Relaxed structures from a DFT study of Sb on Ge's site at the 30° Shockley partial in Ge (Fd-3m)

They can include metastable forms and reference structures, such as a clean host or a free molecule. Learned potentials proposed many of the starting structures, and made any amorphous part.

The defect in the perfect supercell (Ge575Sb, charge -1), relaxed in r2SCAN:
576
Lattice="20.8635 -19.6703 0 20.8635 19.6703 0 0 0 16.0607" pbc="T T T"
Ge 20.864 -17.211 0
Ge 23.182 -16.393 0.001
Ge 16.228 -13.93 -0.001
Ge 23.179 -13.936 -0.001
Ge 18.545 -13.112 0
Ge 25.496 -13.118 0.001
Ge 11.591 -10.654 -0.001
Ge 18.544 -10.655 -0.001
Ge 25.492 -10.66 -0.001
Ge 13.908 -9.835 0
Ge 20.861 -9.836 0
Ge 27.81 -9.842 0.004
Ge 13.909 -7.378 -0.001
Ge 20.86 -7.379 -0.002
Ge 27.79 -7.383 0.006
Ge 9.273 -6.557 0.001
Ge 16.226 -6.558 0
Ge 23.175 -6.557 0
Ge 30.098 -6.548 0.035
Ge 9.274 -4.1 0
Ge 16.227 -4.101 -0.001
Ge 23.177 -4.1 -0.001
Ge 37.099 -4.089 0.011
Ge 4.639 -3.279 0.001
Ge 11.591 -3.281 0.001
Ge 18.544 -3.281 0
Ge 25.493 -3.277 0.001
Ge 32.432 -3.248 0.035
Ge 4.638 -0.822 0
Ge 11.591 -0.823 0
Ge 18.545 -0.823 0
Ge 25.497 -0.819 -0.001
Ge 32.45 -0.792 0.006
Ge 39.413 -0.816 0.001
Ge 0.004 0.002 0.002
Ge 6.955 -0.003 0.001
Ge 13.908 -0.004 0.001
Ge 20.862 -0.002 0
Ge 27.813 0.004 0.001
Ge 34.775 0.009 0.003
Ge 6.954 2.454 0
Ge 13.91 2.453 0
Ge 20.864 2.455 0
Ge 27.817 2.461 -0.001
Ge 34.774 2.466 -0.001
Ge 9.272 3.272 0.002
Ge 16.228 3.271 0.001
Ge 23.181 3.277 0.001
Ge 30.133 3.283 0
Ge 37.092 3.283 0.001
Ge 9.269 5.729 0.001
Ge 16.232 5.728 0.002
Ge 23.184 5.735 0
Ge 30.136 5.74 -0.001
Ge 11.589 6.544 0.003
Ge 18.548 6.55 0.002
Ge 25.5 6.557 0.001
Ge 32.453 6.559 0
Ge 11.584 9.003 0.011
Ge 18.554 9.008 0.004
Ge 25.502 9.014 0
Ge 13.916 9.784 0.014
Ge 20.869 9.833 0.002
Ge 27.819 9.836 0.001
Ge 20.872 12.29 0.002
Ge 27.82 12.293 0
Ge 16.277 13.123 0.013
Ge 23.187 13.113 0.002
Ge 23.185 15.571 0.001
Ge 18.555 16.396 0.003
Ge 13.995 12.232 0.142
Ge 19.705 -16.391 2.009
Ge 19.703 -13.934 2.007
Ge 26.656 -13.938 2.007
Ge 15.068 -13.111 2.008
Ge 22.02 -13.115 2.008
Ge 15.068 -10.654 2.007
Ge 22.019 -10.658 2.007
Ge 28.97 -10.663 2.009
Ge 10.431 -9.835 2.008
Ge 17.385 -9.835 2.008
Ge 24.335 -9.838 2.009
Ge 10.433 -7.377 2.007
Ge 17.384 -7.378 2.006
Ge 24.329 -7.38 2.009
Ge 31.288 -7.389 2.016
Ge 12.749 -6.558 2.008
Ge 19.701 -6.558 2.007
Ge 26.642 -6.556 2.016
Ge 5.797 -4.1 2.008
Ge 12.75 -4.1 2.007
Ge 19.703 -4.101 2.006
Ge 26.652 -4.098 2.007
Ge 33.621 -4.089 2.016
Ge 8.114 -3.28 2.009
Ge 15.067 -3.281 2.008
Ge 22.019 -3.279 2.008
Ge 28.969 -3.274 2.013
Ge 35.937 -3.269 2.017
Ge 1.162 -0.82 2.008
Ge 8.114 -0.823 2.008
Ge 15.068 -0.823 2.007
Ge 22.021 -0.822 2.007
Ge 28.974 -0.815 2.007
Ge 35.935 -0.811 2.009
Ge 3.479 -0.001 2.009
Ge 10.431 -0.004 2.009
Ge 17.386 -0.004 2.008
Ge 24.338 0 2.008
Ge 31.288 0.014 2.016
Ge 38.253 0.004 2.01
Ge 3.478 2.457 2.007
Ge 10.431 2.453 2.008
Ge 17.388 2.453 2.008
Ge 24.34 2.458 2.007
Ge 31.293 2.47 2.009
Ge 38.251 2.462 2.007
Ge 5.795 3.275 2.009
Ge 12.749 3.271 2.009
Ge 19.704 3.275 2.009
Ge 26.657 3.28 2.008
Ge 33.613 3.283 2.009
Ge 12.751 5.728 2.01
Ge 19.708 5.732 2.009
Ge 26.66 5.737 2.007
Ge 33.614 5.74 2.007
Ge 15.072 6.537 2.015
Ge 8.11 6.55 2.01
Ge 22.024 6.554 2.009
Ge 28.976 6.559 2.008
Ge 15.082 8.992 2.025
Ge 22.027 9.012 2.009
Ge 28.978 9.016 2.007
Ge 10.424 9.825 2.017
Ge 17.394 9.828 2.012
Ge 24.343 9.834 2.009
Ge 17.411 12.287 2.025
Ge 24.345 12.292 2.008
Ge 19.723 13.115 2.015
Ge 26.661 13.113 2.009
Ge 19.711 15.572 2.01
Ge 22.028 16.393 2.01
Ge 33.598 -6.547 2.051
Ge 20.864 -17.212 4.015
Ge 23.182 -16.393 4.016
Ge 16.227 -13.932 4.014
Ge 23.18 -13.935 4.014
Ge 18.544 -13.113 4.015
Ge 25.497 -13.116 4.016
Ge 11.591 -10.654 4.014
Ge 18.543 -10.656 4.014
Ge 25.495 -10.659 4.014
Ge 13.908 -9.835 4.015
Ge 20.86 -9.836 4.015
Ge 27.812 -9.838 4.017
Ge 13.908 -7.378 4.014
Ge 20.858 -7.379 4.015
Ge 27.811 -7.381 4.015
Ge 9.274 -6.557 4.016
Ge 16.225 -6.558 4.015
Ge 23.173 -6.557 4.017
Ge 30.127 -6.555 4.02
Ge 9.274 -4.1 4.015
Ge 16.226 -4.101 4.014
Ge 23.178 -4.1 4.014
Ge 30.134 -4.098 4.015
Ge 37.098 -4.097 4.019
Ge 4.639 -3.279 4.017
Ge 11.591 -3.281 4.016
Ge 18.543 -3.281 4.015
Ge 25.494 -3.277 4.016
Ge 32.449 -3.272 4.02
Ge 4.638 -0.821 4.015
Ge 11.591 -0.824 4.015
Ge 18.546 -0.824 4.014
Ge 25.497 -0.819 4.014
Ge 32.455 -0.814 4.015
Ge 39.412 -0.818 4.016
Ge 0.003 0.001 4.016
Ge 6.955 -0.002 4.016
Ge 13.909 -0.005 4.016
Ge 20.862 -0.002 4.015
Ge 27.813 0.003 4.016
Ge 34.772 0.005 4.017
Ge 6.955 2.455 4.015
Ge 13.91 2.453 4.016
Ge 20.864 2.455 4.015
Ge 27.817 2.461 4.014
Ge 34.773 2.463 4.015
Ge 9.272 3.274 4.017
Ge 16.229 3.268 4.019
Ge 23.181 3.277 4.016
Ge 30.132 3.285 4.017
Ge 37.091 3.281 4.016
Ge 9.271 5.731 4.016
Ge 16.233 5.724 4.021
Ge 23.184 5.735 4.015
Ge 30.135 5.741 4.015
Ge 11.589 6.549 4.018
Ge 18.548 6.551 4.018
Ge 25.5 6.557 4.016
Ge 32.453 6.559 4.015
Ge 11.592 9.007 4.019
Ge 18.553 9.009 4.019
Ge 25.503 9.014 4.015
Ge 13.908 9.827 4.02
Ge 20.869 9.833 4.018
Ge 27.819 9.836 4.016
Ge 13.918 12.286 4.032
Ge 20.876 12.29 4.021
Ge 27.821 12.293 4.015
Ge 16.233 13.115 4.021
Ge 23.19 13.113 4.019
Ge 23.186 15.571 4.016
Ge 18.551 16.395 4.018
Ge 19.705 -16.391 6.023
Ge 19.704 -13.934 6.022
Ge 26.657 -13.937 6.022
Ge 15.067 -13.112 6.023
Ge 22.021 -13.115 6.023
Ge 15.067 -10.655 6.022
Ge 22.02 -10.657 6.021
Ge 28.974 -10.66 6.022
Ge 10.431 -9.834 6.023
Ge 17.384 -9.835 6.023
Ge 24.336 -9.837 6.022
Ge 10.433 -7.377 6.022
Ge 17.383 -7.378 6.022
Ge 24.335 -7.379 6.021
Ge 31.293 -7.381 6.021
Ge 12.749 -6.558 6.023
Ge 19.699 -6.558 6.022
Ge 26.652 -6.557 6.022
Ge 33.608 -6.554 6.023
Ge 5.798 -4.1 6.023
Ge 12.75 -4.101 6.022
Ge 19.702 -4.101 6.022
Ge 26.655 -4.099 6.021
Ge 33.616 -4.096 6.021
Ge 8.115 -3.28 6.024
Ge 15.067 -3.281 6.023
Ge 22.019 -3.279 6.022
Ge 28.971 -3.276 6.022
Ge 35.932 -3.274 6.024
Ge 1.162 -0.82 6.023
Ge 8.115 -0.822 6.023
Ge 15.068 -0.824 6.022
Ge 22.021 -0.822 6.022
Ge 28.975 -0.818 6.021
Ge 35.934 -0.816 6.022
Ge 3.479 -0.001 6.024
Ge 10.432 -0.004 6.024
Ge 17.386 -0.007 6.024
Ge 24.337 0.001 6.022
Ge 31.291 0.005 6.022
Ge 38.252 0.003 6.023
Ge 17.39 2.45 6.023
Ge 3.478 2.457 6.022
Ge 10.432 2.454 6.023
Ge 24.34 2.458 6.022
Ge 31.295 2.463 6.021
Ge 38.251 2.46 6.022
Ge 5.795 3.276 6.024
Ge 12.75 3.272 6.024
Ge 19.705 3.274 6.024
Ge 26.656 3.28 6.023
Ge 33.612 3.282 6.023
Ge 12.752 5.73 6.023
Ge 19.709 5.732 6.023
Ge 26.66 5.737 6.022
Ge 33.613 5.739 6.021
Ge 15.069 6.549 6.025
Ge 8.111 6.552 6.023
Ge 22.025 6.554 6.024
Ge 28.975 6.561 6.023
Ge 15.074 9.007 6.023
Ge 22.028 9.011 6.023
Ge 28.978 9.017 6.022
Ge 10.427 9.831 6.023
Ge 17.389 9.832 6.025
Ge 24.344 9.834 6.024
Ge 17.395 12.29 6.023
Ge 24.349 12.292 6.023
Ge 19.711 13.114 6.025
Ge 26.664 13.113 6.024
Ge 19.71 15.571 6.023
Ge 22.027 16.393 6.024
Ge 20.864 -17.212 8.029
Ge 23.181 -16.393 8.031
Ge 16.227 -13.932 8.029
Ge 23.18 -13.936 8.029
Ge 18.544 -13.113 8.03
Ge 25.497 -13.116 8.03
Ge 11.591 -10.654 8.029
Ge 18.543 -10.656 8.029
Ge 25.495 -10.659 8.028
Ge 13.908 -9.835 8.03
Ge 20.86 -9.836 8.03
Ge 27.812 -9.838 8.028
Ge 13.908 -7.378 8.03
Ge 20.858 -7.379 8.028
Ge 27.811 -7.38 8.027
Ge 9.274 -6.557 8.031
Ge 16.225 -6.558 8.031
Ge 23.173 -6.557 8.027
Ge 30.127 -6.555 8.025
Ge 9.274 -4.1 8.03
Ge 16.227 -4.101 8.03
Ge 23.178 -4.1 8.028
Ge 30.133 -4.097 8.027
Ge 37.097 -4.097 8.026
Ge 4.639 -3.279 8.031
Ge 11.591 -3.281 8.031
Ge 18.544 -3.281 8.031
Ge 25.494 -3.277 8.028
Ge 32.448 -3.272 8.025
Ge 4.638 -0.821 8.03
Ge 11.591 -0.824 8.03
Ge 18.546 -0.824 8.03
Ge 25.497 -0.819 8.028
Ge 32.454 -0.813 8.027
Ge 39.412 -0.818 8.029
Ge 0.002 0.001 8.031
Ge 6.955 -0.002 8.031
Ge 13.909 -0.005 8.031
Ge 20.862 -0.002 8.031
Ge 27.813 0.003 8.028
Ge 34.772 0.005 8.028
Ge 6.955 2.455 8.03
Ge 13.91 2.453 8.03
Ge 20.864 2.455 8.03
Ge 27.817 2.461 8.028
Ge 34.773 2.463 8.028
Ge 9.272 3.274 8.031
Ge 16.229 3.269 8.03
Ge 23.181 3.277 8.031
Ge 30.132 3.285 8.027
Ge 37.091 3.281 8.03
Ge 9.271 5.731 8.029
Ge 16.233 5.725 8.026
Ge 23.184 5.735 8.03
Ge 30.136 5.742 8.028
Ge 11.589 6.549 8.03
Ge 18.548 6.551 8.031
Ge 25.5 6.557 8.031
Ge 32.453 6.559 8.03
Ge 11.591 9.007 8.026
Ge 18.552 9.009 8.028
Ge 25.503 9.014 8.03
Ge 13.908 9.828 8.028
Ge 20.868 9.833 8.031
Ge 27.819 9.836 8.031
Ge 13.917 12.286 8.013
Ge 20.875 12.29 8.026
Ge 27.821 12.293 8.031
Ge 16.233 13.115 8.029
Ge 23.19 13.114 8.03
Ge 23.186 15.571 8.03
Ge 18.55 16.395 8.03
Ge 19.705 -16.391 10.038
Ge 19.703 -13.934 10.036
Ge 26.656 -13.938 10.036
Ge 15.068 -13.111 10.037
Ge 22.02 -13.115 10.037
Ge 15.068 -10.654 10.037
Ge 22.019 -10.658 10.036
Ge 28.97 -10.663 10.034
Ge 10.432 -9.835 10.038
Ge 17.385 -9.835 10.038
Ge 24.335 -9.838 10.036
Ge 10.433 -7.377 10.038
Ge 17.385 -7.378 10.037
Ge 24.328 -7.38 10.033
Ge 31.287 -7.389 10.026
Ge 12.749 -6.558 10.039
Ge 19.701 -6.558 10.037
Ge 26.641 -6.556 10.028
Ge 33.597 -6.547 9.997
Ge 5.797 -4.1 10.038
Ge 12.75 -4.1 10.038
Ge 19.703 -4.101 10.037
Ge 26.652 -4.098 10.035
Ge 33.621 -4.088 10.027
Ge 8.114 -3.28 10.039
Ge 15.067 -3.281 10.039
Ge 22.019 -3.279 10.037
Ge 28.968 -3.273 10.031
Ge 35.937 -3.269 10.031
Ge 1.162 -0.82 10.037
Ge 8.114 -0.823 10.038
Ge 15.068 -0.823 10.038
Ge 22.021 -0.822 10.037
Ge 28.973 -0.815 10.035
Ge 35.935 -0.811 10.034
Ge 3.479 -0.001 10.039
Ge 10.431 -0.004 10.039
Ge 17.386 -0.004 10.039
Ge 24.338 0 10.037
Ge 31.287 0.015 10.028
Ge 38.253 0.004 10.037
Ge 3.477 2.457 10.037
Ge 10.431 2.453 10.037
Ge 17.388 2.453 10.038
Ge 24.341 2.458 10.037
Ge 31.293 2.47 10.033
Ge 38.251 2.462 10.036
Ge 5.795 3.275 10.038
Ge 12.749 3.271 10.039
Ge 19.704 3.275 10.039
Ge 26.657 3.28 10.037
Ge 33.612 3.284 10.036
Ge 12.751 5.728 10.035
Ge 19.708 5.732 10.037
Ge 26.66 5.737 10.037
Ge 33.614 5.74 10.036
Ge 15.072 6.538 10.034
Ge 8.11 6.55 10.037
Ge 22.024 6.554 10.039
Ge 28.976 6.559 10.038
Ge 15.081 8.993 10.022
Ge 22.027 9.012 10.037
Ge 28.978 9.016 10.037
Ge 10.424 9.825 10.031
Ge 17.393 9.829 10.038
Ge 24.343 9.834 10.039
Ge 17.41 12.288 10.022
Ge 24.345 12.292 10.038
Ge 19.722 13.115 10.034
Ge 26.661 13.113 10.039
Ge 19.711 15.573 10.035
Ge 22.027 16.393 10.039
Ge 13.994 12.233 11.903
Ge 20.865 -17.211 12.044
Ge 23.182 -16.393 12.046
Ge 16.227 -13.93 12.044
Ge 23.179 -13.936 12.044
Ge 18.545 -13.113 12.045
Ge 25.496 -13.118 12.045
Ge 11.591 -10.654 12.045
Ge 18.544 -10.655 12.044
Ge 25.492 -10.66 12.043
Ge 13.908 -9.835 12.046
Ge 20.861 -9.836 12.045
Ge 27.81 -9.842 12.042
Ge 13.909 -7.378 12.045
Ge 20.859 -7.379 12.044
Ge 27.789 -7.383 12.035
Ge 9.273 -6.557 12.046
Ge 16.226 -6.558 12.046
Ge 23.175 -6.557 12.044
Ge 30.098 -6.547 12.009
Ge 9.274 -4.1 12.045
Ge 16.227 -4.101 12.045
Ge 23.177 -4.1 12.044
Ge 30.122 -4.089 12.044
Ge 37.099 -4.089 12.034
Ge 4.638 -3.279 12.047
Ge 11.591 -3.281 12.046
Ge 18.544 -3.281 12.046
Ge 25.493 -3.277 12.043
Ge 32.432 -3.247 12.01
Ge 4.637 -0.822 12.045
Ge 11.591 -0.823 12.045
Ge 18.545 -0.823 12.045
Ge 25.497 -0.819 12.044
Ge 32.449 -0.792 12.035
Ge 39.413 -0.815 12.043
Ge 0.004 0.002 12.046
Ge 6.955 -0.003 12.046
Ge 13.909 -0.004 12.046
Ge 20.862 -0.002 12.046
Ge 27.813 0.004 12.044
Ge 34.774 0.009 12.042
Ge 6.953 2.454 12.045
Ge 13.91 2.453 12.045
Ge 20.864 2.455 12.045
Ge 27.817 2.461 12.044
Ge 34.773 2.466 12.043
Ge 9.271 3.271 12.046
Ge 16.228 3.271 12.047
Ge 23.181 3.277 12.046
Ge 30.133 3.283 12.044
Ge 37.092 3.283 12.045
Ge 9.269 5.729 12.043
Ge 16.232 5.728 12.045
Ge 23.184 5.735 12.045
Ge 30.136 5.74 12.044
Ge 11.588 6.544 12.046
Ge 18.548 6.55 12.047
Ge 25.5 6.557 12.046
Ge 32.454 6.559 12.045
Ge 11.584 9.002 12.034
Ge 18.554 9.008 12.043
Ge 25.502 9.014 12.045
Ge 13.915 9.784 12.036
Ge 20.869 9.833 12.047
Ge 27.819 9.836 12.046
Ge 20.871 12.29 12.045
Ge 27.82 12.293 12.046
Ge 16.276 13.123 12.037
Ge 23.187 13.113 12.047
Ge 23.185 15.571 12.045
Ge 18.555 16.397 12.046
Ge 19.709 -16.387 14.054
Ge 19.705 -13.931 14.052
Ge 26.65 -13.944 14.052
Ge 15.068 -13.112 14.053
Ge 22.022 -13.113 14.053
Ge 15.068 -10.655 14.052
Ge 22.02 -10.656 14.052
Ge 28.954 -10.677 14.052
Ge 10.432 -9.835 14.053
Ge 17.385 -9.835 14.053
Ge 24.336 -9.837 14.053
Ge 10.433 -7.377 14.053
Ge 17.384 -7.378 14.052
Ge 24.332 -7.379 14.051
Ge 31.127 -7.438 14.051
Ge 12.749 -6.558 14.054
Ge 19.701 -6.558 14.053
Ge 26.648 -6.555 14.052
Sb 33.612 -6.557 14.055
Ge 5.797 -4.1 14.053
Ge 12.75 -4.1 14.053
Ge 19.703 -4.101 14.052
Ge 26.649 -4.098 14.051
Ge 33.614 -3.922 14.051
Ge 8.114 -3.28 14.054
Ge 15.067 -3.281 14.054
Ge 22.019 -3.279 14.053
Ge 28.963 -3.27 14.053
Ge 35.973 -3.247 14.054
Ge 1.161 -0.821 14.053
Ge 8.114 -0.823 14.053
Ge 15.068 -0.823 14.053
Ge 22.021 -0.822 14.052
Ge 28.973 -0.812 14.051
Ge 35.944 -0.792 14.052
Ge 3.478 -0.003 14.054
Ge 10.431 -0.004 14.054
Ge 17.386 -0.004 14.054
Ge 24.338 0 14.053
Ge 31.289 0.009 14.052
Ge 38.263 0.014 14.054
Ge 3.475 2.454 14.053
Ge 10.431 2.454 14.053
Ge 17.388 2.453 14.053
Ge 24.34 2.458 14.052
Ge 31.294 2.466 14.051
Ge 38.255 2.469 14.052
Ge 5.792 3.271 14.054
Ge 12.749 3.271 14.055
Ge 19.704 3.275 14.054
Ge 26.657 3.28 14.053
Ge 33.613 3.283 14.053
Ge 12.75 5.73 14.053
Ge 19.708 5.732 14.053
Ge 26.66 5.737 14.053
Ge 33.614 5.74 14.052
Ge 8.104 6.538 14.054
Ge 15.07 6.544 14.055
Ge 22.024 6.554 14.054
Ge 28.976 6.559 14.053
Ge 15.083 9.002 14.054
Ge 22.027 9.012 14.054
Ge 28.978 9.016 14.053
Ge 10.415 9.784 14.054
Ge 17.398 9.825 14.055
Ge 24.343 9.834 14.054
Ge 17.403 12.282 14.054
Ge 24.345 12.292 14.054
Ge 19.716 13.115 14.055
Ge 26.662 13.113 14.054
Ge 19.71 15.572 14.053
Ge 22.027 16.392 14.055
Ge 30.123 -4.09 16.058
